Relaxed crystal structures

Li3AgRe4O8F16 (Pmm2), relaxed in r2SCAN+rVV10:
{"group": "Pmm2", "cell": {"a": 6.593, "b": 6.925, "c": 9.063}, "sites": [["Ag", "1a", 0, 0, 0.095], ["Li", "1d", 0.5, 0.5, 0.104], ["Li", "1b", 0, 0.5, 0.9362], ["Li", "1c", 0.5, 0, 0.9461], ["Re", "1a", 0, 0, 0.7192], ["Re", "1d", 0.5, 0.5, 0.7495], ["Re", "1b", 0, 0.5, 0.295], ["Re", "1c", 0.5, 0, 0.3149], ["O", "2e", 0.1985, 0, 0.6027], ["O", "2f", 0.3006, 0.5, 0.6335], ["O", "2h", 0.5, 0.1926, 0.4286], ["O", "2g", 0, 0.3091, 0.4102], ["F", "2e", 0.2033, 0, 0.8882], ["F", "2f", 0.3106, 0.5, 0.9279], ["F", "2h", 0.5, 0.1759, 0.134], ["F", "2g", 0, 0.3302, 0.1147], ["F", "2e", 0.2191, 0, 0.2902], ["F", "2f", 0.2809, 0.5, 0.2595], ["F", "2h", 0.5, 0.2347, 0.7878], ["F", "2g", 0, 0.2643, 0.764]]}

Li4Re4O7SeF16 (Pm), relaxed in r2SCAN+rVV10:
{"group": "Pm", "cell": {"a": 6.59, "b": 6.608, "c": 9.4, "beta": 92.28}, "sites": [["Li", "1a", 0, 0, 0.076], ["Li", "1b", 0.4896, 0.5, 0.0822], ["Li", "1b", -0.0097, 0.5, 0.9289], ["Li", "1a", 0.4897, 0, 0.9309], ["Re", "1a", -0.0311, 0, 0.7441], ["Re", "1b", 0.4835, 0.5, 0.7486], ["Re", "1b", -0.0003, 0.5, 0.2661], ["Re", "1a", 0.5109, 0, 0.264], ["Se", "1a", 0.206, 0, 0.5833], ["O", "1a", 0.7547, 0, 0.6393], ["O", "1b", 0.2778, 0.5, 0.635], ["O", "1b", 0.676, 0.5, 0.6362], ["O", "2c", 0.5167, 0.1986, 0.3769], ["O", "2c", -0.0041, 0.3011, 0.3784], ["F", "1a", 0.1736, 0, 0.9132], ["F", "1a", 0.7954, 0, 0.922], ["F", "1b", 0.2995, 0.5, 0.9171], ["F", "1b", 0.6753, 0.5, 0.9204], ["F", "2c", 0.4947, 0.188, 0.0951], ["F", "2c", -0.0008, 0.313, 0.0968], ["F", "1a", 0.2274, 0, 0.2324], ["F", "1a", 0.7872, 0, 0.2273], ["F", "1b", 0.2801, 0.5, 0.2397], ["F", "1b", 0.7189, 0.5, 0.2246], ["F", "2c", 0.4843, 0.2217, 0.7847], ["F", "2c", -0.0269, 0.2801, 0.7836]]}

Li3AuRe4O8F16 (Pmm2), relaxed in r2SCAN+rVV10:
{"group": "Pmm2", "cell": {"a": 6.49, "b": 7.044, "c": 9.202}, "sites": [["Au", "1a", 0, 0, 0.11], ["Li", "1d", 0.5, 0.5, 0.1269], ["Li", "1b", 0, 0.5, 0.9701], ["Li", "1c", 0.5, 0, 0.9717], ["Re", "1a", 0, 0, 0.7349], ["Re", "1d", 0.5, 0.5, 0.7758], ["Re", "1b", 0, 0.5, 0.3217], ["Re", "1c", 0.5, 0, 0.335], ["O", "2e", 0.2022, 0, 0.6209], ["O", "2f", 0.2977, 0.5, 0.6616], ["O", "2h", 0.5, 0.1901, 0.4465], ["O", "2g", 0, 0.3121, 0.435], ["F", "2e", 0.2061, 0, 0.9031], ["F", "2f", 0.3075, 0.5, 0.9528], ["F", "2h", 0.5, 0.1725, 0.1566], ["F", "2g", 0, 0.3328, 0.1437], ["F", "2e", 0.213, 0, 0.3142], ["F", "2f", 0.2849, 0.5, 0.2851], ["F", "2h", 0.5, 0.2399, 0.8144], ["F", "2g", 0, 0.2585, 0.7809]]}

Li4IrRe3O8F16 (Pmm2), relaxed in r2SCAN+rVV10:
{"group": "Pmm2", "cell": {"a": 6.626, "b": 6.552, "c": 8.706}, "sites": [["Li", "1a", 0, 0, 0.0847], ["Li", "1d", 0.5, 0.5, 0.08], ["Li", "1b", 0, 0.5, 0.9111], ["Li", "1c", 0.5, 0, 0.9182], ["Ir", "1a", 0, 0, 0.7284], ["Re", "1d", 0.5, 0.5, 0.7207], ["Re", "1b", 0, 0.5, 0.2778], ["Re", "1c", 0.5, 0, 0.2785], ["O", "2e", 0.2038, 0, 0.6061], ["O", "2f", 0.3024, 0.5, 0.5994], ["O", "2h", 0.5, 0.2006, 0.3992], ["O", "2g", 0, 0.2989, 0.3984], ["F", "2e", 0.1855, 0, 0.9078], ["F", "2f", 0.3132, 0.5, 0.9044], ["F", "2h", 0.5, 0.1883, 0.0946], ["F", "2g", 0, 0.3111, 0.0944], ["F", "2e", 0.2214, 0, 0.2414], ["F", "2f", 0.2786, 0.5, 0.2402], ["F", "2h", 0.5, 0.2174, 0.7582], ["F", "2g", 0, 0.2906, 0.7472]]}

Li3AgRe4O8F16 (Pmm2), relaxed in r2SCAN+rVV10:
{"group": "Pmm2", "cell": {"a": 6.8, "b": 6.792, "c": 17.938}, "sites": [["Ag", "1a", 0, 0, 0.0375], ["Li", "1d", 0.5, 0.5, 0.0411], ["Li", "1b", 0, 0.5, 0.9525], ["Li", "1c", 0.5, 0, 0.9589], ["Re", "1a", 0, 0, 0.8467], ["Re", "1d", 0.5, 0.5, 0.8625], ["Re", "1b", 0, 0.5, 0.1345], ["Re", "1c", 0.5, 0, 0.1449], ["O", "2e", 0.1921, 0, 0.7876], ["O", "2f", 0.3065, 0.5, 0.8039], ["O", "2h", 0.5, 0.196, 0.2024], ["O", "2g", 0, 0.3048, 0.1924], ["F", "2e", 0.1972, 0, 0.9314], ["F", "2f", 0.3158, 0.5, 0.9519], ["F", "2h", 0.5, 0.1796, 0.0536], ["F", "2g", 0, 0.3294, 0.0427], ["F", "2e", 0.2277, 0, 0.1323], ["F", "2f", 0.2726, 0.5, 0.1166], ["F", "2h", 0.5, 0.2285, 0.8812], ["F", "2g", 0, 0.2705, 0.8686], ["Ag", "1c", 0.5, 0, 0.457], ["Li", "1b", 0, 0.5, 0.4527], ["Li", "1a", 0, 0, 0.5416], ["Li", "1d", 0.5, 0.5, 0.5346], ["Re", "1c", 0.5, 0, 0.6475], ["Re", "1b", 0, 0.5, 0.6313], ["Re", "1a", 0, 0, 0.3596], ["Re", "1d", 0.5, 0.5, 0.3487], ["O", "2h", 0.5, 0.1929, 0.7065], ["O", "2g", 0, 0.3065, 0.69], ["O", "2f", 0.3042, 0.5, 0.2912], ["O", "2e", 0.1949, 0, 0.3017], ["F", "2h", 0.5, 0.198, 0.5627], ["F", "2g", 0, 0.3157, 0.5421], ["F", "2f", 0.3204, 0.5, 0.4401], ["F", "2e", 0.1705, 0, 0.4513], ["F", "2h", 0.5, 0.2278, 0.3621], ["F", "2g", 0, 0.2731, 0.3773], ["F", "2f", 0.271, 0.5, 0.6128], ["F", "2e", 0.2301, 0, 0.6249]]}

Li4Re4O7SF16 (Pm), relaxed in r2SCAN+rVV10:
{"group": "Pm", "cell": {"a": 6.591, "b": 6.596, "c": 9.2, "beta": 91.64}, "sites": [["Li", "1a", 0, 0, 0.078], ["Li", "1b", 0.4927, 0.5, 0.081], ["Li", "1b", 0.9951, 0.5, 0.9269], ["Li", "1a", 0.4942, 0, 0.928], ["Re", "1a", 0.9789, 0, 0.7382], ["Re", "1b", 0.4906, 0.5, 0.7403], ["Re", "1b", -0.0009, 0.5, 0.2707], ["Re", "1a", 0.5094, 0, 0.2682], ["S", "1a", 0.2083, 0, 0.5872], ["O", "1a", 0.7681, 0, 0.6296], ["O", "1b", 0.2866, 0.5, 0.6249], ["O", "1b", 0.6849, 0.5, 0.6256], ["O", "2c", 0.5136, 0.1991, 0.3833], ["O", "2c", 0.9953, 0.3008, 0.3853], ["F", "1a", 0.1781, 0, 0.9119], ["F", "1a", 0.8004, 0, 0.9184], ["F", "1b", 0.3044, 0.5, 0.9128], ["F", "1b", 0.68, 0.5, 0.9159], ["F", "2c", 0.4969, 0.1882, 0.0954], ["F", "2c", 1, 0.3127, 0.0973], ["F", "1a", 0.2268, 0, 0.2356], ["F", "1a", 0.7866, 0, 0.2312], ["F", "1b", 0.2795, 0.5, 0.2419], ["F", "1b", 0.7189, 0.5, 0.229], ["F", "2c", 0.4915, 0.2212, 0.7774], ["F", "2c", 0.9808, 0.2803, 0.7777]]}

Li4Re4O7SeF16 (P1), relaxed in r2SCAN+rVV10:
{"group": "P1", "cell": {"a": 9.19, "b": 9.448, "c": 10.428, "alpha": 92.02, "beta": 63.85, "gamma": 89.97}, "sites": [["Li", "1a", 0.962, 0.252, 0.076], ["Li", "1a", 0.4647, 0.2526, 0.0785], ["Li", "1a", 0.9652, 0.7631, 0.0742], ["Li", "1a", 0.4624, 0.7594, 0.0802], ["Li", "1a", 0.2892, 1.0068, 0.9238], ["Li", "1a", 0.7898, 1.0056, 0.9272], ["Li", "1a", 0.2825, 0.4946, 0.9297], ["Li", "1a", 0.7962, 0.5006, 0.9235], ["Re", "1a", 0.1263, 0.241, 0.7391], ["Re", "1a", 0.6328, 0.2488, 0.743], ["Re", "1a", 0.1335, 0.7468, 0.7402], ["Re", "1a", 0.6336, 0.742, 0.7456], ["Re", "1a", 0.1228, 0.0124, 0.2621], ["Re", "1a", 0.6145, 0.0158, 0.2619], ["Re", "1a", 0.1201, 0.5124, 0.2648], ["Re", "1a", 0.629, 0.5157, 0.257], ["Se", "1a", 0.3434, 0.3454, 0.5793], ["Se", "1a", 0.6677, 0.9171, 0.4268], ["O", "1a", 0.8012, 0.3295, 0.6292], ["O", "1a", 0.3003, 0.831, 0.6279], ["O", "1a", 0.8026, 0.8243, 0.6337], ["O", "1a", 0.063, 0.1475, 0.633], ["O", "1a", 0.5663, 0.1698, 0.6305], ["O", "1a", 0.0832, 0.6507, 0.6268], ["O", "1a", 0.5785, 0.6542, 0.6303], ["O", "1a", 0.1801, 0.9305, 0.3738], ["O", "1a", 0.175, 0.4289, 0.3772], ["O", "1a", 0.6861, 0.4322, 0.3684], ["O", "1a", 0.9478, 0.0952, 0.3765], ["O", "1a", 0.4415, 0.1074, 0.3637], ["O", "1a", 0.9517, 0.6034, 0.378], ["O", "1a", 0.4627, 0.6082, 0.373], ["F", "1a", 0.1477, 0.333, 0.9103], ["F", "1a", 0.6516, 0.3331, 0.9139], ["F", "1a", 0.1497, 0.8388, 0.9116], ["F", "1a", 0.6515, 0.8337, 0.9146], ["F", "1a", 0.9375, 0.1631, 0.9159], ["F", "1a", 0.4418, 0.1694, 0.9119], ["F", "1a", 0.9458, 0.6677, 0.9108], ["F", "1a", 0.4441, 0.667, 0.915], ["F", "1a", 0.3122, 0.9258, 0.09], ["F", "1a", 0.8074, 0.9249, 0.0935], ["F", "1a", 0.3095, 0.422, 0.0939], ["F", "1a", 0.8148, 0.4234, 0.0872], ["F", "1a", 0.1011, 0.0904, 0.093], ["F", "1a", 0.6021, 0.0924, 0.0841], ["F", "1a", 0.1035, 0.5905, 0.0936], ["F", "1a", 0.6082, 0.5926, 0.0886], ["F", "1a", 1.0117, 0.36, 0.2282], ["F", "1a", 0.5148, 0.3646, 0.2259], ["F", "1a", 1.0186, 0.8566, 0.2242], ["F", "1a", 0.5108, 0.8591, 0.222], ["F", "1a", 0.7593, 0.1675, 0.2269], ["F", "1a", 0.2596, 0.1671, 0.2297], ["F", "1a", 0.7751, 0.6644, 0.2208], ["F", "1a", 0.2652, 0.662, 0.2304], ["F", "1a", 0.4909, 0.8965, 0.7777], ["F", "1a", 0.986, 0.896, 0.7749], ["F", "1a", 0.4904, 0.4053, 0.7832], ["F", "1a", 0.9798, 0.3956, 0.7793], ["F", "1a", 0.2384, 0.0919, 0.7757], ["F", "1a", 0.7378, 0.0918, 0.771], ["F", "1a", 0.2449, 0.6003, 0.7787], ["F", "1a", 0.7426, 0.5909, 0.7787]]}

Li3AgRe4O8F16 (P1), relaxed in r2SCAN+rVV10:
{"group": "P1", "cell": {"a": 6.855, "b": 13.481, "c": 8.866, "alpha": 89.71, "beta": 89.66, "gamma": 88.08}, "sites": [["Ag", "1a", 0.03, 0.005, 0.082], ["Ag", "1a", 0.4881, 0.5109, 0.8684], ["Li", "1a", 0.4785, 0.271, 0.054], ["Li", "1a", -0.0123, 0.5051, 0.0649], ["Li", "1a", 0.4851, 0.7532, 0.0547], ["Li", "1a", 0.4663, -0.0021, 0.9064], ["Li", "1a", 0.0055, 0.2612, 0.8779], ["Li", "1a", -0.0455, 0.7483, 0.8796], ["Re", "1a", -0.0137, 0.0044, 0.6875], ["Re", "1a", 0.489, 0.2418, 0.6944], ["Re", "1a", -0.0157, 0.5047, 0.698], ["Re", "1a", 0.4849, 0.7682, 0.6875], ["Re", "1a", 0.4937, -0.0003, 0.2679], ["Re", "1a", -0.0195, 0.2608, 0.2439], ["Re", "1a", 0.4816, 0.5061, 0.2687], ["Re", "1a", -0.019, 0.7462, 0.2431], ["O", "1a", 0.1778, 0.9968, 0.5673], ["O", "1a", 0.7961, 0.021, 0.5696], ["O", "1a", 0.6791, 0.219, 0.577], ["O", "1a", 0.2951, 0.2471, 0.5783], ["O", "1a", 0.1721, 0.488, 0.5763], ["O", "1a", 0.7877, 0.523, 0.5865], ["O", "1a", 0.6847, 0.7511, 0.5778], ["O", "1a", 0.3084, 0.8006, 0.5635], ["O", "1a", 0.457, 0.096, 0.3858], ["O", "1a", 0.5781, 0.907, 0.3803], ["O", "1a", 0.954, 0.3499, 0.3759], ["O", "1a", 0.0101, 0.1555, 0.3462], ["O", "1a", 0.4538, 0.6024, 0.3879], ["O", "1a", 0.5075, 0.408, 0.3864], ["O", "1a", 0.9527, 0.8479, 0.3518], ["O", "1a", 0.0098, 0.6536, 0.3701], ["F", "1a", 0.1876, 0.9847, 0.8543], ["F", "1a", 0.8126, 0.0118, 0.8674], ["F", "1a", 0.6598, 0.248, 0.8774], ["F", "1a", 0.3019, 0.27, 0.8721], ["F", "1a", 0.1582, 0.4847, 0.8768], ["F", "1a", 0.8188, 0.5206, 0.8844], ["F", "1a", 0.6624, 0.7345, 0.8693], ["F", "1a", 0.3082, 0.7691, 0.8675], ["F", "1a", 0.0141, 0.1394, 0.7347], ["F", "1a", 0.9618, 0.8672, 0.7186], ["F", "1a", 0.5189, 0.3789, 0.6981], ["F", "1a", 0.4635, 0.1099, 0.7582], ["F", "1a", 0.0243, 0.6401, 0.7333], ["F", "1a", 0.9449, 0.3685, 0.7313], ["F", "1a", 0.5326, 0.8983, 0.7482], ["F", "1a", 0.4266, 0.6338, 0.6916], ["F", "1a", 0.4041, 0.0823, 0.0888], ["F", "1a", 0.5096, 0.9065, 0.0853], ["F", "1a", 0.9613, 0.3608, 0.075], ["F", "1a", 0.002, 0.1818, 0.0527], ["F", "1a", 0.46, 0.6026, 0.0945], ["F", "1a", 0.5035, 0.4114, 0.092], ["F", "1a", 0.9543, 0.8298, 0.0548], ["F", "1a", 0.0047, 0.65, 0.0691], ["F", "1a", 0.7364, 0.0393, 0.1981], ["F", "1a", 0.2361, 0.9593, 0.2721], ["F", "1a", 0.2494, 0.2751, 0.2092], ["F", "1a", 0.7125, 0.2487, 0.2075], ["F", "1a", 0.7486, 0.5181, 0.2278], ["F", "1a", 0.215, 0.4928, 0.2279], ["F", "1a", 0.2479, 0.761, 0.2033], ["F", "1a", 0.7132, 0.7316, 0.2102]]}

Li4Re4O7SeF14 (Pma2), no spin, relaxed in r2SCAN+rVV10:
{"group": "Pma2", "cell": {"a": 13.167, "b": 6.498, "c": 9.61}, "sites": [["Li", "2c", 0.25, 0.0024, 0.0691], ["Li", "2b", 0, 0.5, 0.073], ["Li", "2a", 0, 0, 0.9394], ["Li", "2c", 0.25, 0.4982, 0.9255], ["Re", "2c", 0.25, 0.9796, 0.7399], ["Re", "2b", 0, 0.5, 0.7459], ["Re", "2a", 0, 0, 0.2592], ["Re", "2c", 0.25, 0.5086, 0.2521], ["Se", "2c", 0.25, 0.2257, 0.5812], ["O", "2c", 0.25, 0.7662, 0.641], ["O", "4d", 0.9992, 0.7035, 0.637], ["O", "4d", 0.0996, 0.9879, 0.3686], ["O", "4d", 0.1504, 0.5097, 0.3623], ["F", "4d", 1.0002, 0.6968, 0.9128], ["F", "4d", 0.1384, 0.4987, 0.7853], ["F", "4d", 0.0943, 0.9989, 0.0908], ["F", "4d", 0.0044, 0.283, 0.2228], ["F", "4d", 0.1556, 0.5022, 0.0858], ["F", "2c", 0.25, 0.2236, 0.2204], ["F", "2c", 0.25, 0.7905, 0.2156], ["F", "2c", 0.25, 0.1742, 0.9023], ["F", "2c", 0.25, 0.8056, 0.9152]]}

Li4Re4O7SeF16 (Pma2), no spin, relaxed in r2SCAN+rVV10:
{"group": "Pma2", "cell": {"a": 13.153, "b": 6.614, "c": 9.43}, "sites": [["Li", "2c", 0.25, 0.0102, 0.073], ["Li", "2b", 0, 0.5, 0.0785], ["Li", "2a", 0, 0, 0.9267], ["Li", "2c", 0.25, 0.5007, 0.9272], ["Re", "2c", 0.25, 0.9875, 0.742], ["Re", "2b", 0, 0.5, 0.7462], ["Re", "2a", 0, 0, 0.2636], ["Re", "2c", 0.25, 0.5157, 0.2582], ["Se", "2c", 0.25, 0.2359, 0.5838], ["O", "2c", 0.25, 0.7833, 0.635], ["O", "4d", 0.99, 0.6975, 0.6336], ["O", "4d", 0.0998, 0.9887, 0.3757], ["O", "4d", 0.1502, 0.5157, 0.3708], ["F", "4d", 0.995, 0.6871, 0.9155], ["F", "4d", 0.1396, 0.5186, 0.7819], ["F", "4d", 0.1092, 0.9875, 0.7808], ["F", "4d", 0.0938, 0.9984, 0.0943], ["F", "4d", 0.0051, 0.2791, 0.229], ["F", "4d", 0.1555, 0.5091, 0.0902], ["F", "2c", 0.25, 0.2348, 0.2269], ["F", "2c", 0.25, 0.7928, 0.2223], ["F", "2c", 0.25, 0.1881, 0.9089], ["F", "2c", 0.25, 0.8112, 0.9201]]}

Li4Re4O8BrF15 (Pm), relaxed in r2SCAN+rVV10:
{"group": "Pm", "cell": {"a": 7.3, "b": 6.503, "c": 8.969, "beta": 88.77}, "sites": [["Li", "1a", 0.99, 0, 0.055], ["Li", "1b", 0.5307, 0.5, 0.0754], ["Li", "1b", -0.0338, 0.5, 0.9109], ["Li", "1a", 0.5695, 0, 0.9223], ["Re", "1a", 0.025, 0, 0.7191], ["Re", "1b", 0.5238, 0.5, 0.7269], ["Re", "1b", 0.9883, 0.5, 0.261], ["Re", "1a", 0.5613, 0, 0.2773], ["O", "1a", 0.214, 0, 0.6084], ["O", "1a", 0.8513, 0, 0.5981], ["O", "1b", 0.3479, 0.5, 0.6082], ["O", "1b", 0.7097, 0.5, 0.6122], ["O", "2c", 0.5795, 0.203, 0.393], ["O", "2c", 0.9743, 0.2992, 0.3793], ["F", "1a", 0.173, 0, 0.9016], ["F", "1a", 0.8327, 0, 0.8896], ["F", "1b", 0.3637, 0.5, 0.9079], ["F", "1b", 0.7025, 0.5, 0.901], ["F", "2c", 0.5441, 0.1901, 0.0954], ["F", "2c", 0.9983, 0.3113, 0.0804], ["Br", "1a", 0.2356, 0, 0.2721], ["F", "1a", 0.8092, 0, 0.2101], ["F", "1b", 0.2424, 0.5, 0.2343], ["F", "1b", 0.7386, 0.5, 0.2158], ["F", "2c", 0.5243, 0.215, 0.7634], ["F", "2c", 0.0199, 0.2849, 0.7552]]}
